Relaxed structures from a DFT study of interstitial H near the interface of amorphous Al2O3 on amorphous InGaZn4O7

They can include metastable forms and reference structures, such as a clean host or a free molecule. Learned potentials proposed many of the starting structures, and made any amorphous part.

A periodic cell (Al52Ga11HIn11O155Zn44, charge +1), relaxed in r2SCAN:
274
Lattice="11 0 0 0 11 0 0 0 25.5228" pbc="T T T"
O 2.169 0.306 0.005
Al 3.61 1.338 0.04
Zn 3.556 4.382 0.038
Zn 0.551 1.332 0.171
O 5.503 3.88 0.163
O 8.561 7.748 0.179
Zn 2.287 6.922 0.321
Al 10.679 4.582 0.359
Zn 10.524 7.896 0.44
Zn 5.089 8.627 0.373
Ga 6.652 0.495 0.492
O 7.004 9.725 0.578
In 7.558 5.823 0.653
O 3.204 8.816 0.781
Zn 8.611 2.314 1.41
O 2.993 5.59 1.45
O 6.004 7.196 1.452
O 3.942 1.851 1.705
O 10.424 1.573 1.82
O 6.868 1.358 2.106
O 7.747 3.99 2.063
O 0.858 7.6 2.131
In 7.746 8.458 2.116
In 5.685 3.187 2.229
O 10.845 4.476 2.16
Zn 4.455 6.508 2.397
Zn 1.357 5.71 2.584
O 8.689 6.614 2.591
Zn 2.367 8.881 2.595
Zn 10.694 10.898 2.733
O 9.531 9.379 2.948
O 1.659 10.666 3.037
Ga 3.049 0.947 3.055
Zn 0.333 2.768 3.168
O 4.843 4.858 3.35
Zn 10.457 7.687 3.538
In 8.95 4.816 3.628
O 3.785 7.901 3.637
O 6.947 9.605 3.652
Zn 6.264 0.575 3.803
O 2.152 2.409 3.834
O 4.357 10.936 3.855
O 5.437 2.458 4.287
Zn 5.29 8.902 4.429
O 1.966 5.457 4.468
Ga 8.648 10.062 4.587
O 10.2 3.356 4.727
In 3.424 3.825 4.696
O 10.28 0.197 4.766
Zn 5.779 5.686 4.814
O 0.893 8.396 4.901
O 9.928 6.304 5.053
Zn 2.571 7.324 5.075
Zn 1.044 10.354 5.059
O 7.569 4.943 5.277
O 7.669 0.499 5.36
O 6.345 7.319 5.565
Zn 4.257 0.383 5.749
In 0.375 4.832 5.752
O 8.88 8.671 5.769
Zn 9.448 1.629 5.891
Ga 8.133 6.864 5.915
In 6.472 3.082 5.993
O 4.784 4.5 6.148
O 2.381 0.177 6.218
O 5.184 9.708 6.205
O 1.848 3.564 6.643
In 10.699 7.975 6.624
O 3.24 7.736 6.846
Zn 6.704 10.745 6.925
O 5.407 1.434 6.993
Zn 1.504 1.643 7.017
O 8.155 2.579 7.135
Zn 5.267 8.083 7.205
O 0.579 6.166 7.416
Zn 2.656 9.568 7.489
O 10.671 1.516 7.584
O 8.819 6.967 7.714
O 0.69 9.411 7.68
Zn 4.678 5.112 7.951
Zn 2.287 6.826 8.242
Zn 4.227 1.119 8.525
Ga 1.965 3.844 8.506
O 5.631 6.732 8.521
Zn 9.733 2.922 8.576
O 6.857 9.771 8.579
Zn 7.033 2.171 8.657
Zn 0.001 10.896 8.687
O 2.608 2.154 8.904
O 5.924 3.91 8.863
Zn 10.208 5.768 8.904
O 3.823 10.264 8.875
O 3.088 5.16 9.081
Zn 7.198 5.592 9.098
In 8.431 8.531 9.151
O 8.757 4.522 9.315
O 0.374 4.026 9.387
O 9.486 10.213 9.804
O 5.667 1.434 9.885
O 2.428 7.689 9.919
O 8.569 2.092 10.066
O 1.195 0.039 10.245
O 10.395 7.215 10.197
Zn 5.762 10.354 10.179
O 7.519 7.16 10.444
Zn 5.518 7.383 10.367
Ga 5.379 3.169 10.526
In 2.859 9.638 10.679
Ga 8.585 0.469 10.924
In 2.212 1.744 11.001
Ga 1.02 7.337 11.035
Ga 8.467 3.704 11.137
Zn 3.368 5.364 11.146
O 4.817 8.934 11.243
O 6.701 4.066 11.431
Zn 0.427 4.432 11.36
Zn 10.838 10.099 11.442
O 3.8 3.398 11.451
O 7.104 10.693 11.627
Zn 8.98 6.977 11.75
O 3.502 0.326 11.803
O 9.634 4.994 11.829
O 4.935 6.216 11.905
O 1.644 5.848 12.031
O 1.195 8.869 12.024
O 9.844 0.515 12.239
O 0.796 2.727 12.16
H 6.402 0.758 12.552
O 9.414 8.691 12.613
Zn 6.476 5.433 12.805
O 8.485 2.679 12.886
Zn 4.73 7.899 12.981
Zn 7.782 9.561 13.089
O 5.858 1.334 13.2
Ga 10.244 2.08 13.189
Al 4.184 0.553 13.387
Zn 4.298 3.487 13.57
O 8.024 6.291 13.627
Zn 0.009 8.625 13.691
Zn 9.685 5.328 13.805
O 3.001 7.576 13.849
Al 1.993 6.124 14.038
O 3.376 1.86 14.104
Ga 7.133 2.478 14.124
O 6.315 8.321 14.102
Zn 1.663 2.707 14.169
O 2.739 4.497 14.179
O 0.207 6.717 14.228
O 6.122 4.068 14.261
O 4.219 10.025 14.339
O 0.315 1.28 14.407
O 10.529 3.75 14.38
O 7.274 10.542 14.683
O 1.242 9.648 14.816
Al 2.859 8.948 14.938
Al 7.555 7.35 15.006
Al 5.776 9.78 15.28
Al 0.401 0.027 15.556
O 7.82 1.888 15.753
O 9.026 7.882 15.853
Al 8.158 0.188 16.004
Al 5.869 4.748 16.036
O 4.36 5.734 15.979
O 1.823 6.025 15.963
O 9.76 10.466 15.979
Al 10.788 3.802 16.104
Al 3.042 4.42 16.102
Al 0.197 6.733 16.062
O 1.534 3.268 16.219
O 4.62 3.284 16.181
O 6.855 6.347 16.245
O 5.338 0.175 16.554
O 10.093 5.441 16.557
O 3.183 8.435 16.578
O 6.301 8.871 16.708
O 7.401 4.139 16.924
O 0.981 0.543 17.048
Al 9.747 8.997 16.979
Al 4.868 1.813 17.1
O 0.341 8.212 17.066
O 9.886 2.867 17.218
Al 3.504 6.496 17.393
Al 1.652 2.023 17.516
Al 7.986 2.551 17.518
Al 8.501 5.402 17.487
O 7.74 10.979 17.731
Al 6.405 7.458 17.817
Al 1.935 8.671 17.83
O 3.314 1.557 17.938
O 3.065 4.739 17.901
Al 6.072 10.24 17.982
O 6.201 2.33 18.213
O 5.013 6.55 18.438
O 7.773 6.608 18.578
O 2.421 7.207 18.619
O 9.498 9.435 18.682
O 2.224 10.046 18.85
O 1.106 2.957 18.904
O 9.152 4.569 19.045
O 8.813 1.894 19.068
Al 10.211 3.084 19.079
O 5.99 8.821 19.097
Al 8.945 0.136 19.244
Al 3.329 0.362 19.25
O 5.087 0.132 19.325
Al 2.516 4.199 19.461
Al 5.748 3.094 19.72
O 3.945 3.112 20.098
O 6.458 4.688 20.055
O 1.138 5.298 20.062
Al 8.193 5.612 20.135
Al 5.192 5.926 20.082
Al 10.011 8.493 20.069
O 0.737 8.412 20.158
O 10.68 0.254 20.274
Al 2.025 6.965 20.33
Al 1.187 10.148 20.427
O 9.358 6.974 20.467
O 3.567 5.581 20.636
Al 5.039 8.642 20.579
O 7.758 10.815 20.563
O 2.448 0.435 20.798
Al 6.101 0.342 20.852
O 10.534 3.039 20.927
O 3.308 8.338 20.983
O 5.901 2.064 21.153
O 5.848 7.153 21.199
Al 0.574 4.368 21.418
O 9.516 9.178 21.648
Al 10.739 1.441 21.665
O 5.298 9.988 21.668
Al 4.249 2.63 21.843
O 8.371 5.536 22.022
O 2.185 3.762 22.056
O 1.828 6.634 22.143
Al 9.025 7.286 22.187
Al 8.407 10.486 22.23
O 0.956 10.061 22.374
O 9.233 1.134 22.524
Al 3.281 5.336 22.507
Al 2.347 0.321 22.588
Al 2.967 8.072 22.75
O 3.956 1.152 22.787
O 4.707 4.082 22.816
O 1.055 1.616 22.948
O 6.839 0.317 23.017
O 10.792 4.803 22.971
O 7.632 7.922 23.014
Al 5.968 7.215 23.085
O 4.202 6.829 23.172
Al 8.957 4.576 23.341
O 10.426 7.484 23.288
O 7.549 3.379 23.406
Al 10.613 9.303 23.377
Al 5.069 10.568 23.389
Al 7.898 1.661 23.55
O 3.258 9.845 23.5
Al 0.809 6.353 23.658
Al 1.632 3.266 23.775
O 8.966 9.944 23.899
Al 6.034 4.213 23.994
O 2.28 5.097 24.104
O 5.756 8.862 24.098
O 6.522 5.877 24.222
O 1.927 7.865 24.226
Al 7.702 8.883 24.551
O 3.002 2.729 24.77
Al 2.115 9.561 25.013
O 5.044 0.406 25.093
O 0.389 3.166 25.118
O 9.073 4.736 25.131
O 0.29 9.533 25.102
O 8.028 1.476 25.277
O 0.35 6.146 25.445

A periodic cell (Al52Ga11HIn11O155Zn44, net moment 1 μB), relaxed in r2SCAN:
274
Lattice="11 0 0 0 11 0 0 0 25.5228" pbc="T T T"
O 2.173 0.317 -0.001
Zn 3.563 4.39 0.049
Al 3.616 1.347 0.056
Zn 0.55 1.325 0.208
O 5.515 3.887 0.173
O 8.558 7.748 0.171
Al 10.678 4.574 0.353
Zn 2.244 6.964 0.379
Zn 10.513 7.9 0.443
Zn 5.084 8.63 0.381
Ga 6.642 0.497 0.515
O 7.002 9.726 0.58
In 7.558 5.811 0.666
O 3.204 8.837 0.792
Zn 8.615 2.299 1.429
O 2.987 5.596 1.444
O 6.006 7.194 1.431
O 3.953 1.866 1.713
O 10.421 1.552 1.838
O 6.87 1.362 2.122
O 7.758 3.978 2.067
O 10.849 4.468 2.144
O 0.869 7.599 2.092
In 7.746 8.448 2.12
In 5.698 3.192 2.278
Zn 4.457 6.515 2.388
Zn 1.35 5.697 2.586
O 8.688 6.594 2.564
Zn 2.361 8.893 2.633
Zn 10.725 10.889 2.8
O 9.541 9.36 2.95
O 1.674 10.674 3.043
Ga 3.049 0.948 3.063
Zn 0.332 2.771 3.17
O 4.864 4.872 3.326
Zn 10.482 7.679 3.531
In 8.944 4.814 3.641
O 3.795 7.906 3.625
O 6.952 9.584 3.649
O 2.158 2.429 3.81
O 4.404 10.979 3.831
Zn 6.31 0.621 3.854
O 5.49 2.51 4.387
O 1.951 5.462 4.449
Zn 5.266 8.954 4.441
Ga 8.649 10.017 4.597
O 10.2 3.36 4.71
In 3.424 3.839 4.676
O 10.285 0.163 4.79
Zn 5.738 5.747 4.832
O 0.923 8.371 4.85
O 9.957 6.298 5.037
Zn 2.605 7.299 5.079
Zn 1.017 10.317 5.225
O 7.565 5.013 5.276
O 7.675 0.442 5.351
O 6.352 7.381 5.561
Zn 4.309 0.523 5.71
In 0.379 4.82 5.752
O 8.921 8.637 5.788
Zn 9.442 1.58 5.906
Ga 8.127 6.861 5.91
O 4.651 4.66 6.099
O 2.451 0.242 6.175
In 6.459 3.239 6.177
O 5.085 9.76 6.207
In 10.749 7.943 6.602
O 1.847 3.582 6.651
O 3.268 7.738 6.832
Zn 6.665 10.797 6.909
O 5.416 1.46 7.044
Zn 1.539 1.651 7.022
O 8.213 2.472 7.137
Zn 5.36 8.148 7.237
O 0.588 6.163 7.427
O 0.767 9.516 7.441
Zn 2.824 9.607 7.405
O 10.72 1.494 7.583
O 8.754 6.892 7.727
Zn 4.695 5.116 7.981
O 6.262 4.036 8.21
Zn 2.36 6.796 8.22
O 6.787 9.615 8.428
Zn 9.72 2.876 8.533
Ga 1.996 3.841 8.514
O 5.611 6.758 8.529
Zn 4.256 1.2 8.58
Zn 0.044 10.851 8.629
Zn 7.008 2.339 8.774
Zn 7.313 5.623 8.847
O 2.575 2.118 8.869
Zn 10.263 5.727 8.94
O 3.86 10.311 8.912
O 3.126 5.138 9.119
In 8.379 8.499 9.161
O 8.812 4.478 9.329
O 0.417 4.01 9.41
O 9.515 10.16 9.701
O 2.341 7.75 9.835
O 5.71 1.4 9.941
Zn 5.692 10.212 10.024
O 8.569 2.054 10.067
O 10.419 7.172 10.228
O 1.158 10.984 10.242
O 7.535 7.075 10.422
Zn 5.531 7.266 10.391
In 2.839 9.622 10.676
Ga 8.566 0.393 10.828
In 2.145 1.713 10.964
Ga 1.064 7.281 11.04
Ga 8.437 3.701 11.093
Zn 3.462 5.13 11.217
O 4.758 8.832 11.215
O 6.617 3.958 11.318
O 7.186 10.331 11.34
Ga 5.418 2.535 11.358
Zn 0.424 4.404 11.37
Zn 10.794 10.018 11.419
O 3.702 3.208 11.451
Zn 8.981 6.952 11.738
O 3.459 0.322 11.801
O 9.623 4.957 11.826
O 4.933 6.155 11.946
O 1.698 5.788 12.03
O 1.191 8.824 12.034
O 9.764 0.442 12.206
O 0.737 2.674 12.163
H 5.802 10.601 12.423
O 9.412 8.658 12.635
Zn 6.47 5.333 12.768
O 8.462 2.669 12.859
Zn 4.729 7.868 12.976
O 5.642 1.753 13.121
Ga 10.194 2.014 13.143
Zn 7.767 9.567 13.053
Al 4.191 0.495 13.375
O 8.015 6.247 13.599
Zn 0.021 8.58 13.683
Zn 9.671 5.279 13.784
O 3.004 7.525 13.87
Al 2 6.062 14.007
Ga 7.138 2.491 14.112
Zn 1.626 2.638 14.14
Zn 4.333 3.248 14.062
O 6.344 8.314 14.108
O 2.737 4.417 14.207
O 0.21 6.664 14.207
O 3.247 1.621 14.273
O 6.21 4.127 14.345
O 0.229 1.236 14.401
O 10.5 3.711 14.386
O 4.213 9.962 14.364
O 7.216 10.628 14.614
O 1.232 9.602 14.846
Al 7.58 7.309 14.972
Al 2.855 8.901 14.951
Al 5.787 9.754 15.258
Al 0.375 10.992 15.55
O 7.804 1.903 15.751
O 9.061 7.822 15.832
Al 8.134 0.194 15.973
O 4.345 5.705 16.007
O 1.802 5.991 15.959
Al 0.171 6.71 16.038
O 9.717 10.424 15.954
O 4.594 3.253 16.143
Al 10.757 3.764 16.102
Al 2.959 4.445 16.128
Al 5.896 4.789 16.061
O 1.496 3.245 16.238
O 6.837 6.376 16.244
O 5.33 0.16 16.554
O 10.095 5.41 16.575
O 3.18 8.388 16.599
O 6.372 8.9 16.707
O 7.389 4.153 16.99
Al 9.735 8.966 16.967
O 0.909 0.527 17.058
Al 4.833 1.784 17.09
O 0.329 8.179 17.075
O 9.852 2.854 17.242
Al 3.517 6.498 17.411
Al 1.616 1.994 17.519
Al 7.956 2.53 17.527
Al 8.538 5.377 17.532
O 7.739 0.032 17.721
Al 6.425 7.463 17.807
Al 1.918 8.642 17.84
O 3.285 1.535 17.933
O 3.06 4.729 17.919
Al 6.082 10.252 17.979
O 6.157 2.329 18.199
O 5.029 6.553 18.441
O 7.786 6.606 18.578
O 2.422 7.188 18.636
O 9.473 9.43 18.668
O 2.218 10.032 18.84
O 1.092 2.938 18.915
O 8.778 1.909 19.105
Al 10.196 3.075 19.099
O 9.175 4.579 19.087
O 5.984 8.824 19.085
Al 8.937 0.145 19.241
Al 3.325 0.345 19.248
O 5.084 0.131 19.328
Al 2.502 4.18 19.472
Al 5.736 3.092 19.714
O 3.935 3.104 20.099
O 6.454 4.685 20.055
O 1.135 5.287 20.075
Al 5.192 5.926 20.086
O 0.727 8.408 20.146
Al 9.999 8.5 20.062
Al 8.188 5.618 20.153
O 10.672 0.252 20.263
Al 2.024 6.954 20.342
Al 1.18 10.141 20.423
O 9.347 6.984 20.474
O 3.569 5.577 20.643
Al 5.038 8.642 20.575
O 7.751 10.806 20.558
O 2.444 0.423 20.791
Al 6.098 0.342 20.862
O 10.532 3.027 20.942
O 3.307 8.335 20.987
O 5.899 2.066 21.146
O 5.853 7.154 21.195
Al 0.57 4.357 21.43
O 9.516 9.184 21.645
Al 10.74 1.428 21.671
O 5.296 9.983 21.668
Al 4.248 2.63 21.845
O 8.367 5.542 22.029
O 2.187 3.753 22.054
O 1.828 6.637 22.149
Al 9.027 7.292 22.195
Al 8.401 10.481 22.229
O 0.949 10.063 22.363
O 9.231 1.126 22.526
Al 3.283 5.331 22.515
Al 2.347 0.315 22.585
O 3.958 1.146 22.775
O 4.711 4.079 22.817
Al 2.971 8.067 22.759
O 1.062 1.61 22.942
O 6.835 0.319 23.005
O 10.784 4.806 22.971
O 7.63 7.933 23.01
Al 5.971 7.214 23.088
O 4.207 6.824 23.169
Al 8.951 4.575 23.346
O 10.433 7.489 23.284
O 7.548 3.373 23.403
Al 10.614 9.307 23.38
Al 5.067 10.565 23.393
O 3.253 9.845 23.498
Al 7.898 1.654 23.559
Al 0.816 6.351 23.668
Al 1.642 3.257 23.783
O 8.962 9.944 23.898
Al 6.035 4.211 24.003
O 2.275 5.086 24.098
O 5.75 8.863 24.099
O 6.533 5.874 24.212
O 1.935 7.862 24.238
Al 7.698 8.886 24.557
O 3.021 2.733 24.767
Al 2.118 9.567 25.022
O 5.044 0.411 25.093
O 0.393 3.154 25.116
O 9.07 4.727 25.131
O 0.294 9.538 25.095
O 8.019 1.47 25.285
O 0.338 6.142 25.437

A periodic cell (Al52Ga11HIn11O155Zn44, net moment 1 μB), relaxed in r2SCAN:
274
Lattice="11 0 0 0 11 0 0 0 25.5228" pbc="T T T"
Al 3.613 1.346 0.042
Zn 3.558 4.392 0.047
Zn 0.55 1.334 0.194
O 5.503 3.88 0.158
O 8.555 7.749 0.166
Al 10.671 4.575 0.347
Zn 2.23 6.965 0.379
Zn 10.505 7.896 0.446
Zn 5.084 8.627 0.381
Ga 6.632 0.492 0.518
O 6.997 9.722 0.578
In 7.553 5.808 0.667
O 3.201 8.843 0.78
Zn 8.607 2.294 1.422
O 2.985 5.6 1.436
O 6 7.197 1.431
O 3.955 1.849 1.702
O 10.417 1.548 1.814
O 7.749 3.976 2.047
O 6.865 1.355 2.122
O 10.85 4.46 2.136
O 0.879 7.592 2.091
In 7.744 8.444 2.124
In 5.697 3.19 2.269
Zn 4.453 6.514 2.39
O 8.678 6.581 2.549
Zn 1.356 5.676 2.591
Zn 2.376 8.884 2.617
Zn 10.696 10.886 2.76
O 9.55 9.338 2.961
O 1.678 10.673 3.021
Ga 3.067 0.951 3.064
Zn 0.331 2.759 3.168
O 4.848 4.861 3.313
Zn 10.498 7.665 3.523
In 8.946 4.799 3.624
O 3.803 7.915 3.63
O 6.972 9.603 3.65
O 2.155 2.406 3.825
Zn 6.315 0.643 3.876
O 4.4 10.976 3.868
O 5.506 2.517 4.381
Zn 5.29 8.963 4.427
O 1.947 5.457 4.46
Ga 8.664 10.018 4.612
O 10.193 3.346 4.706
In 3.426 3.828 4.693
O 10.303 0.165 4.773
Zn 5.763 5.718 4.792
O 0.945 8.407 4.856
O 9.953 6.334 5.027
Zn 2.604 7.286 5.068
Zn 1.088 10.365 5.056
O 7.58 4.998 5.27
O 7.699 0.458 5.355
O 6.364 7.364 5.511
Zn 4.294 0.454 5.76
In 0.369 4.81 5.761
Zn 9.446 1.595 5.887
Ga 8.144 6.856 5.883
O 8.907 8.671 5.863
O 4.668 4.674 6.101
O 2.419 0.179 6.217
In 6.463 3.243 6.175
O 5.173 9.735 6.234
In 10.78 7.975 6.583
O 1.86 3.556 6.66
O 3.244 7.732 6.838
Zn 6.708 10.813 6.925
O 5.41 1.458 7.046
Zn 1.516 1.64 7.003
O 8.217 2.476 7.149
Zn 5.263 8.04 7.126
O 0.594 6.172 7.429
Zn 2.744 9.58 7.468
O 10.713 1.463 7.61
O 8.713 6.84 7.72
O 0.767 9.376 7.691
Zn 4.694 5.114 7.986
O 6.257 4.029 8.234
Zn 2.331 6.805 8.251
Zn 9.716 2.895 8.514
Ga 1.992 3.835 8.516
O 5.617 6.784 8.519
Zn 4.238 1.206 8.559
O 6.94 9.863 8.58
Zn 0.042 10.849 8.672
Zn 7 2.31 8.758
Zn 7.317 5.629 8.811
O 2.589 2.133 8.934
Zn 10.275 5.724 8.916
O 3.851 10.314 8.916
O 3.132 5.124 9.139
In 8.416 8.499 9.051
O 0.415 4.004 9.422
O 8.81 4.497 9.352
O 9.516 10.128 9.812
O 2.475 7.697 9.914
O 5.69 1.4 9.955
Zn 5.674 10.258 10.003
O 8.569 2.065 10.069
O 10.477 7.142 10.236
O 1.178 10.992 10.284
O 7.556 7.162 10.411
Zn 5.553 7.324 10.373
In 2.866 9.629 10.693
Ga 8.655 0.431 10.842
In 2.148 1.729 10.997
Ga 1.113 7.271 11.046
Ga 8.44 3.713 11.091
Zn 3.475 5.17 11.193
O 4.847 8.921 11.242
O 6.62 3.95 11.343
Ga 5.415 2.546 11.356
Zn 0.424 4.425 11.369
Zn 10.836 10.009 11.446
O 3.735 3.246 11.61
O 7.135 10.631 11.614
Zn 9.013 6.95 11.686
O 3.48 0.334 11.827
O 9.619 4.963 11.851
O 4.956 6.193 11.926
O 1.227 8.813 12.048
H 6.647 0.316 12.131
O 1.714 5.787 12.064
O 9.809 0.44 12.249
O 0.74 2.699 12.189
O 9.444 8.643 12.632
Zn 6.482 5.35 12.754
O 8.451 2.644 12.859
O 5.726 1.538 13.042
Zn 4.753 7.884 12.967
Ga 10.197 2.038 13.171
Zn 7.873 9.521 13.175
Al 4.142 0.55 13.412
O 7.999 6.25 13.618
Zn 0.058 8.578 13.691
Zn 9.67 5.311 13.799
O 3.03 7.549 13.875
Zn 4.294 3.351 13.973
Al 2.013 6.092 14.021
Ga 7.119 2.45 14.103
O 6.356 8.341 14.11
Zn 1.605 2.684 14.158
O 2.699 4.446 14.239
O 0.226 6.676 14.242
O 3.269 1.716 14.284
O 6.158 4.075 14.299
O 4.24 10.001 14.329
O 0.24 1.266 14.43
O 10.476 3.726 14.401
O 7.22 10.646 14.62
O 1.255 9.641 14.83
Al 2.873 8.934 14.944
Al 7.557 7.304 14.99
Al 5.788 9.777 15.272
Al 0.376 0.005 15.56
O 7.798 1.907 15.751
O 9.025 7.84 15.842
O 9.717 10.429 15.943
Al 8.139 0.205 15.986
O 4.337 5.702 16
O 1.837 6.031 16.001
O 4.591 3.265 16.145
Al 10.745 3.771 16.115
Al 2.964 4.436 16.147
Al 5.877 4.772 16.054
Al 0.201 6.713 16.072
O 6.796 6.373 16.238
O 1.484 3.259 16.255
O 5.327 0.171 16.552
O 10.104 5.424 16.591
O 3.19 8.437 16.592
O 6.364 8.908 16.707
O 7.394 4.159 16.961
Al 9.724 8.974 16.968
O 0.903 0.533 17.071
Al 4.829 1.798 17.091
O 0.33 8.208 17.061
O 9.841 2.858 17.248
Al 3.493 6.495 17.4
Al 1.609 2.002 17.535
Al 7.95 2.54 17.531
Al 8.536 5.378 17.537
O 7.736 0.034 17.723
Al 6.405 7.465 17.804
Al 1.924 8.669 17.833
O 3.281 1.541 17.93
O 3.06 4.726 17.931
Al 6.077 10.26 17.989
O 6.157 2.343 18.193
O 5.007 6.561 18.434
O 7.771 6.609 18.567
O 2.406 7.203 18.62
O 9.47 9.439 18.665
O 2.221 10.048 18.845
O 1.082 2.942 18.927
O 8.767 1.913 19.107
Al 10.186 3.078 19.11
O 9.158 4.58 19.087
O 5.972 8.828 19.081
Al 8.937 0.151 19.249
O 5.088 0.147 19.332
Al 3.328 0.36 19.259
Al 2.502 4.189 19.492
Al 5.732 3.093 19.716
O 6.443 4.69 20.043
O 3.932 3.096 20.1
O 1.119 5.3 20.065
Al 5.178 5.928 20.076
O 0.721 8.419 20.14
Al 9.993 8.507 20.061
Al 8.172 5.626 20.152
O 10.667 0.263 20.26
Al 2.01 6.965 20.332
Al 1.175 10.152 20.425
O 9.334 6.992 20.463
O 3.556 5.572 20.63
Al 5.029 8.64 20.572
O 7.748 10.803 20.555
O 2.439 0.432 20.796
Al 6.101 0.345 20.882
O 10.517 3.037 20.945
O 3.298 8.333 20.976
O 5.903 2.073 21.147
O 5.846 7.152 21.184
Al 0.555 4.372 21.425
O 9.513 9.189 21.641
Al 10.734 1.436 21.674
O 5.285 9.98 21.663
Al 4.253 2.628 21.846
O 2.172 3.764 22.039
O 8.357 5.548 22.021
O 1.82 6.641 22.139
Al 9.021 7.296 22.189
Al 8.398 10.482 22.228
O 0.94 10.071 22.362
O 9.223 1.128 22.523
Al 3.273 5.333 22.509
Al 2.341 0.32 22.59
O 3.956 1.146 22.772
O 4.704 4.083 22.807
Al 2.964 8.066 22.752
O 1.058 1.618 22.936
O 6.825 0.321 22.982
O 10.772 4.821 22.962
O 7.623 7.94 23
Al 5.966 7.214 23.083
O 4.202 6.825 23.154
Al 8.941 4.581 23.34
O 10.428 7.494 23.275
O 7.54 3.376 23.392
Al 10.608 9.309 23.382
Al 5.059 10.556 23.392
O 3.248 9.841 23.486
Al 7.887 1.658 23.552
Al 0.808 6.355 23.663
Al 1.639 3.265 23.774
O 8.955 9.947 23.895
Al 6.028 4.214 23.997
O 2.268 5.088 24.087
O 5.744 8.862 24.093
O 6.528 5.877 24.204
O 1.931 7.861 24.23
Al 7.694 8.884 24.557
O 3.016 2.736 24.758
Al 2.112 9.565 25.014
O 5.04 0.405 25.083
O 0.387 3.161 25.099
O 9.065 4.73 25.12
O 0.288 9.532 25.094
O 8.001 1.468 25.276
O 0.331 6.144 25.429
O 2.167 0.32 25.489
